Relaxed crystal structures

MnCo2Rh6 (P-31m), relaxed in r2SCAN:
{"group": "P-31m", "cell": {"a": 4.621, "c": 6.406}, "sites": [["Mn", "1a", 0, 0, 0], ["Co", "2c", "1/3", "2/3", 0], ["Rh", "6k", 0.3364, 0, 0.323]]}

MnCo2Ir5 (Amm2), relaxed in r2SCAN:
{"group": "Amm2", "cell": {"a": 4.284, "b": 5.418, "c": 9.215}, "sites": [["Mn", "2a", 0, 0, 0], ["Ir", "2a", 0, 0, 0.4941], ["Ir", "4d", 0, 0.2503, 0.2512], ["Co", "2b", 0.5, 0, 0.3313], ["Co", "2b", 0.5, 0, 0.8332], ["Ir", "4e", 0.5, 0.2507, 0.579]]}

MnCo2Ir6 (Cmcm), relaxed in r2SCAN:
{"group": "Cmcm", "cell": {"a": 8.012, "b": 4.602, "c": 13.081}, "sites": [["Mn", "4c", 0, 0.5027, 0.25], ["Co", "8f", 0, 0.1613, 0.0807], ["Ir", "8g", 0.3367, 0.5101, 0.25], ["Ir", "16h", 0.335, 0.1674, 0.083]]}

Co2Ir5Ge (Amm2), relaxed in r2SCAN:
{"group": "Amm2", "cell": {"a": 4.288, "b": 5.485, "c": 9.221}, "sites": [["Ge", "2a", 0, 0, 0], ["Ir", "2a", 0, 0, 0.4986], ["Ir", "4d", 0, 0.2492, 0.2556], ["Co", "2b", 0.5, 0, 0.3342], ["Co", "2b", 0.5, 0, 0.8272], ["Ir", "4e", 0.5, 0.2501, 0.5794]]}

Co3Ir5 (Amm2), relaxed in r2SCAN:
{"group": "Amm2", "cell": {"a": 4.259, "b": 5.368, "c": 9.229}, "sites": [["Co", "2a", 0, 0, 0], ["Ir", "2a", 0, 0, 0.5011], ["Ir", "4d", 0, 0.2498, 0.2564], ["Co", "2b", 0.5, 0, 0.3364], ["Co", "2b", 0.5, 0, 0.8391], ["Ir", "4e", 0.5, 0.2542, 0.5845]]}

MnCo2Ir7 (Pm), relaxed in r2SCAN:
{"group": "Pm", "cell": {"a": 4.658, "b": 2.703, "c": 10.904, "beta": 98.15}, "sites": [["Ir", "1a", 0, 0, 0], ["Ir", "1b", 0.4981, 0.5, -0.0035], ["Co", "1a", 0.7285, 0, 0.1888], ["Co", "1b", 0.2312, 0.5, 0.1887], ["Ir", "1a", 0.1278, 0, 0.3795], ["Ir", "1b", 0.6287, 0.5, 0.3797], ["Mn", "1a", 0.5288, 0, 0.5844], ["Ir", "1b", 0.0335, 0.5, 0.5854], ["Ir", "1a", 0.2625, 0, 0.7868], ["Ir", "1b", 0.7639, 0.5, 0.7879]]}

Mn2Co5Ir9 (P-6m2), relaxed in r2SCAN:
{"group": "P-6m2", "cell": {"a": 5.368, "c": 8.469}, "sites": [["Co", "1a", 0, 0, 0], ["Co", "3j", 0.498, 0.502, 0], ["Co", "1b", 0, 0, 0.5], ["Ir", "3k", 0.5011, 0.4989, 0.5], ["Mn", "2h", "1/3", "2/3", 0.2533], ["Ir", "6n", 0.8347, 0.1653, 0.2406]]}

Mn2Co5Ir13 (P3m1), relaxed in r2SCAN:
{"group": "P3m1", "cell": {"a": 5.37, "c": 10.767}, "sites": [["Co", "1a", 0, 0, 0], ["Ir", "3d", 0.5, 0.5, -0.0037], ["Mn", "1b", "1/3", "2/3", 0.1988], ["Ir", "3d", 0.8349, 0.1651, 0.1989], ["Mn", "1a", 0, 0, 0.403], ["Ir", "3d", 0.4981, 0.5019, 0.4036], ["Co", "1b", "1/3", "2/3", 0.5952], ["Co", "3d", 0.8311, 0.1689, 0.5966], ["Ir", "1c", "2/3", "1/3", 0.7887], ["Ir", "3d", 0.1651, 0.8349, 0.7913]]}

Mn2Co5Ir13 (R3m), relaxed in r2SCAN:
{"group": "R3m", "cell": {"a": 5.366, "c": 32.298}, "sites": [["Co", "3a", 0, 0, 0.0005], ["Ir", "9b", 0.5006, 0.4994, -0.0005], ["Mn", "3a", 0, 0, 0.7346], ["Ir", "9b", 0.4984, 0.5016, 0.7333], ["Mn", "3a", 0, 0, 0.1328], ["Ir", "9b", 0.4999, 0.5001, 0.1363], ["Co", "3a", 0, 0, 0.5335], ["Co", "9b", 0.5006, 0.4994, 0.5326], ["Ir", "3a", 0, 0, 0.2631], ["Ir", "9b", 0.5008, 0.4992, 0.264]]}

Mn2Co5Ir13 (P4/mmm), relaxed in r2SCAN:
{"group": "P4/mmm", "cell": {"a": 3.794, "c": 18.536}, "sites": [["Co", "1a", 0, 0, 0], ["Ir", "1c", 0.5, 0.5, 0], ["Ir", "4i", 0, 0.5, 0.1011], ["Co", "2g", 0, 0, 0.1963], ["Co", "2h", 0.5, 0.5, 0.198], ["Ir", "4i", 0, 0.5, 0.2928], ["Mn", "2g", 0, 0, 0.3965], ["Ir", "2h", 0.5, 0.5, 0.3957], ["Ir", "2e", 0, 0.5, 0.5]]}

Mn2Co5Ir13 (Cm), relaxed in r2SCAN:
{"group": "Cm", "cell": {"a": 9.277, "b": 5.384, "c": 10.879, "beta": 98.29}, "sites": [["Ir", "2a", 0.0004, 0, 0], ["Ir", "2a", 0.5, 0, 0], ["Ir", "4b", 0.2498, 0.2493, 0.999], ["Co", "2a", 0.365, 0, 0.1907], ["Co", "2a", 0.8656, 0, 0.1906], ["Co", "4b", 0.1155, 0.2494, 0.1918], ["Ir", "2a", 0.0631, 0, 0.3836], ["Ir", "2a", 0.563, 0, 0.3837], ["Ir", "4b", 0.3141, 0.2498, 0.3823], ["Mn", "2a", 0.2656, 0, 0.5895], ["Mn", "2a", 0.7659, 0, 0.593], ["Ir", "4b", 0.0168, 0.247, 0.5906], ["Co", "2a", 0.1309, 0, 0.7939], ["Ir", "2a", 0.6304, 0, 0.7922], ["Ir", "4b", 0.3813, 0.2488, 0.7923]]}
